Relaxed crystal structures

Ca(BH4)2 (Fddd), relaxed in HSE06:
{"group": "Fddd", "origin": 2, "cell": {"a": 7.43, "b": 8.747, "c": 13.113}, "sites": [["Ca", "8a", 0.125, 0.125, 0.125], ["B", "16g", 0.125, 0.125, 0.3462], ["H", "32h", 0.0109, 0.3757, 0.5432], ["H", "32h", 0.1132, 0.0125, 0.4002]]}

Ca(BH4)2 (P42/m), relaxed in HSE06:
{"group": "P4_2/m", "cell": {"a": 6.855, "c": 4.367}, "sites": [["Ca", "2c", 0, 0.5, 0], ["B", "4j", 0.293, 0.1836, 0], ["H", "4j", 0.1159, 0.1881, 0], ["H", "4j", 0.3304, 0.0096, 0], ["H", "8k", 0.2652, 0.6403, 0.2746]]}

Ca(BH4)2 (I-42d), relaxed in HSE06:
{"group": "I-42d", "cell": {"a": 5.892, "c": 13.044}, "sites": [["Ca", "4a", 0, 0, 0], ["B", "8c", 0, 0, 0.2214], ["H", "16e", 0.1397, 0.0989, 0.1689], ["H", "16e", 0.1076, 0.8726, 0.2764]]}

Ca(BH4)2 (P-4n2), relaxed in HSE06:
{"group": "P-4n2", "cell": {"a": 6.203, "c": 6.538}, "sites": [["Ca", "2a", 0, 0, 0], ["B", "4f", 0.25, 0.25, 0.25], ["H", "8i", 0.1556, 0.3208, 0.1], ["H", "8i", 0.2219, 0.057, 0.2778]]}

Ca(BH4)2 (P3121), relaxed in HSE06:
{"group": "P3_121", "cell": {"a": 7.426, "c": 8.383}, "sites": [["Ca", "3a", 0.4509, 0, "1/3"], ["B", "6c", 0.3892, 0.3013, 0.2426], ["H", "6c", 0.5804, 0.3967, 0.2529], ["H", "6c", 0.3246, 0.4196, 0.2153], ["H", "6c", 0.3388, 0.1741, 0.1337], ["H", "6c", 0.3142, 0.2161, 0.3685]]}

Ca(BH4)2 (I-42d), relaxed in HSE06:
{"group": "I-42d", "cell": {"a": 7.127, "c": 13.868}, "sites": [["Ca", "4a", 0, 0, 0], ["B", "8d", 0.131, 0.25, 0.125], ["H", "16e", 0.0307, 0.1946, 0.1911], ["H", "16e", 0.2322, 0.1206, 0.1006]]}

Ca(BH4)2 (P41212), relaxed in HSE06:
{"group": "P4_12_12", "cell": {"a": 7.421, "c": 9.598}, "sites": [["Ca", "4a", 0.3278, 0.3278, 0], ["B", "8b", 0.2238, 0.1725, 0.2289], ["H", "8b", 0.363, 0.0902, 0.1992], ["H", "8b", 0.1131, 0.1449, 0.1356], ["H", "8b", 0.2573, 0.3321, 0.2385], ["H", "8b", 0.1631, 0.1208, 0.3392]]}
